Relaxed point defects in In4As3P (Pmm2)

Each is one defect in a periodic cell, named by the atoms that it adds and removes. Nearby atoms may have rearranged, and its site needn't be the most stable one. Unless it was free, the lattice is the bulk crystal's, which may come from another functional.

Cu in place of one In atom (As18CuIn23P6, charge -2), loosely relaxed in r2SCAN+rVV10:
48
Lattice="0 8.5309 -6.0316 0 8.5309 6.0316 12.7926 0 0" pbc="T T T"
As 2.096 8.533 -4.504
As 6.395 8.53 -4.519
As 10.693 8.534 -4.501
In 2.103 10.792 -3.098
In 10.683 10.795 -3.098
In 2.026 6.353 -2.987
In 6.392 6.353 -3.004
In 10.755 6.352 -2.987
In 6.392 10.728 -3.029
As 4.234 2.177 -1.503
As 8.553 2.178 -1.503
As 4.233 6.357 -1.501
As 8.551 6.358 -1.5
As 4.237 10.698 -1.515
As 8.548 10.699 -1.516
As 12.79 10.678 -1.506
As 4.239 14.897 -1.514
As 8.55 14.899 -1.514
As 12.79 14.919 -1.504
As 12.789 2.399 -1.352
As 12.788 6.137 -1.351
In 12.79 8.435 -0.1
In 4.226 8.527 -0.008
In 8.555 8.529 -0.009
In 4.171 4.265 0.132
In 8.618 4.265 0.132
In 4.248 12.797 0.082
In 8.537 12.798 0.081
In 12.789 12.797 0.064
Cu 12.791 4.262 0.175
P 1.937 4.266 1.38
P 10.851 4.266 1.378
P 6.394 4.268 1.487
As 2.091 8.53 1.531
As 6.391 8.536 1.511
As 10.691 8.529 1.527
P 2.122 12.797 1.525
P 6.393 12.798 1.519
P 10.663 12.798 1.524
In 2.104 6.267 2.935
In 10.685 6.269 2.934
In 6.395 6.337 3.003
In 2.028 10.71 3.045
In 6.393 10.71 3.027
In 10.759 10.709 3.043
In 12.789 8.629 5.933
In 4.232 8.536 6.022
In 8.559 8.537 6.022

Cu in place of one In atom (As18CuIn23P6, atomic moments summing to 1.2 μB), loosely relaxed in r2SCAN+rVV10:
48
Lattice="0 8.5309 -6.0316 0 8.5309 6.0316 12.7926 0 0" pbc="T T T"
In 4.212 8.525 -5.992
In 0.068 8.561 -5.966
As 6.389 8.51 -4.495
As 10.674 8.532 -4.488
As 2.157 8.709 -4.331
In 2.146 6.377 -3.083
Cu 2.121 10.749 -3.102
In 6.369 6.309 -3.025
In 10.686 6.326 -3.026
In 6.337 10.699 -3.013
In 10.712 10.728 -3.009
As 0.196 10.727 -1.651
As 4.057 10.679 -1.657
As 0.007 2.169 -1.475
As 4.251 2.157 -1.475
As 8.526 2.164 -1.493
As 0.036 6.347 -1.488
As 4.235 6.321 -1.469
As 8.528 6.349 -1.509
As 8.525 10.695 -1.511
As 0.021 14.941 -1.462
As 4.238 14.911 -1.489
As 8.53 14.909 -1.512
In 0.049 8.581 -0.099
In 4.232 8.561 -0.086
In 8.527 8.528 -0.022
In 4.214 12.737 0.004
In 0.011 12.757 0.021
In 8.532 17.056 0
In 0.042 4.253 0.14
In 8.518 4.265 0.099
In 8.519 12.791 0.078
In 4.193 4.223 0.161
P 6.378 4.263 1.531
P 10.662 4.286 1.529
As 2.135 8.531 1.513
As 6.37 8.546 1.489
As 10.701 8.554 1.476
P 2.122 12.797 1.499
P 6.357 12.773 1.475
P 10.675 12.781 1.49
P 2.105 4.113 1.688
In 2.115 6.318 2.976
In 6.368 6.362 3.002
In 10.69 6.381 3.009
In 2.129 10.719 2.999
In 6.38 10.712 3.003
In 10.667 10.711 3.003

Cu in place of one In atom (As18CuIn23P6, charge +2), loosely relaxed in r2SCAN+rVV10:
48
Lattice="0 8.5309 -6.0316 0 8.5309 6.0316 12.7926 0 0" pbc="T T T"
As 1.95 8.496 -4.678
As 10.853 8.596 -4.675
As 6.399 8.531 -4.509
In 2.114 6.339 -3.105
In 10.721 6.39 -3.131
In 2.072 10.664 -3.126
In 10.669 10.718 -3.095
In 6.403 6.332 -3.046
In 6.386 10.724 -3.044
As 8.584 6.396 -1.557
As 4.218 10.666 -1.553
As 4.241 2.165 -1.467
As 8.516 2.202 -1.478
As 0.012 6.372 -1.525
As 4.251 6.382 -1.537
As 8.543 10.683 -1.53
As 12.785 10.692 -1.525
As 4.267 14.856 -1.476
As 8.546 14.897 -1.461
As 12.745 1.994 -1.281
As 0.042 15.085 -1.3
In 8.553 0.022 -0.016
In 4.25 8.525 -0.024
In 8.525 8.528 -0.025
In 12.789 8.531 -0.024
In 0.018 12.805 0.04
In 4.231 4.289 0.087
In 8.553 4.319 0.091
In 12.764 4.256 0.068
In 4.231 12.738 0.093
In 8.545 12.765 0.093
P 2.102 4.285 1.519
P 6.397 4.289 1.494
As 2.118 8.511 1.544
As 6.395 8.528 1.53
As 10.669 8.541 1.544
P 6.39 12.77 1.5
P 10.696 12.774 1.518
P 10.675 4.343 1.554
P 2.099 12.717 1.551
In 6.407 6.341 3.012
In 6.372 10.71 3.008
In 2.099 6.337 3.055
In 10.721 6.404 3.089
In 2.059 10.638 3.089
In 10.677 10.701 3.053
In 4.242 8.502 6.01
Cu 12.791 8.523 6.013

Cu in place of one In atom (As18CuIn23P6, charge -1, atomic moments summing to 0.6 μB), loosely relaxed in r2SCAN+rVV10:
48
Lattice="0 8.5309 -6.0316 0 8.5309 6.0316 12.7926 0 0" pbc="T T T"
As 2.094 8.495 -4.496
As 6.4 8.527 -4.521
As 10.705 8.494 -4.486
In 2.091 10.768 -3.135
In 10.692 10.769 -3.126
In 6.399 6.353 -3.019
In 6.393 10.72 -3.025
In 2.057 6.324 -2.949
In 10.731 6.316 -2.949
As 4.251 2.164 -1.487
As 8.545 2.161 -1.49
As 4.259 6.372 -1.492
As 8.537 6.369 -1.482
As 0 10.702 -1.527
As 4.221 10.714 -1.538
As 8.565 10.713 -1.533
As 4.229 14.89 -1.527
As 8.563 14.89 -1.525
As 12.79 14.895 -1.525
As 0.003 2.37 -1.304
As 0.002 6.173 -1.298
In 0 8.491 -0.075
In 4.226 8.551 -0.013
In 8.56 8.554 -0.009
In 4.237 17.046 -0.005
In 8.564 17.045 -0.002
In 4.225 4.269 0.11
In 8.57 4.26 0.113
In 0.002 12.799 0.075
In 4.245 12.795 0.083
In 8.546 12.798 0.085
Cu 12.791 4.262 0.212
P 1.979 4.284 1.343
P 10.816 4.277 1.348
P 6.397 4.271 1.509
As 6.394 8.544 1.502
As 2.098 8.567 1.539
As 10.692 8.565 1.536
P 2.12 12.795 1.539
P 6.396 12.794 1.514
P 10.676 12.79 1.539
In 2.1 6.299 2.913
In 10.687 6.295 2.911
In 6.396 6.351 3.008
In 6.396 10.706 3.02
In 2.049 10.727 3.081
In 10.75 10.722 3.082
In -0.001 8.575 5.942

Cu in place of one In atom (As18CuIn23P6, charge +1, atomic moments summing to 0.6 μB), loosely relaxed in r2SCAN+rVV10:
48
Lattice="0 8.5309 -6.0316 0 8.5309 6.0316 12.7926 0 0" pbc="T T T"
As 1.959 8.5 -4.683
As 10.855 8.573 -4.663
As 6.392 8.529 -4.51
In 2.094 6.347 -3.11
In 10.698 6.397 -3.121
In 2.066 10.668 -3.126
In 10.661 10.699 -3.095
In 6.391 6.335 -3.041
In 6.383 10.722 -3.04
As 4.216 10.665 -1.552
As 4.253 2.165 -1.48
As 8.53 2.191 -1.472
As 0.003 6.372 -1.521
As 4.236 6.38 -1.537
As 8.568 6.387 -1.543
As 8.541 10.684 -1.523
As 12.781 10.692 -1.523
As 4.27 14.864 -1.487
As 8.552 14.901 -1.463
As 12.776 1.99 -1.298
As 0.049 15.079 -1.307
In 8.556 0.018 0.005
In 12.768 4.247 0.048
In -0.001 8.532 -0.022
In 4.248 8.526 -0.021
In 8.528 8.529 -0.021
In 0.007 12.815 0.039
In 4.233 4.284 0.081
In 8.554 4.313 0.095
In 4.231 12.75 0.083
In 8.547 12.771 0.092
P 2.103 4.287 1.515
P 6.399 4.286 1.499
As 2.125 8.516 1.541
As 6.399 8.53 1.527
As 10.675 8.539 1.548
P 2.104 12.727 1.538
P 6.392 12.773 1.499
P 10.694 12.771 1.53
P 10.683 4.327 1.554
In 6.407 6.344 3.014
In 6.385 10.714 3.01
In 2.09 6.342 3.053
In 10.723 6.395 3.087
In 2.06 10.66 3.079
In 10.69 10.703 3.059
In 4.231 8.51 6.01
Cu 12.786 8.524 6.014
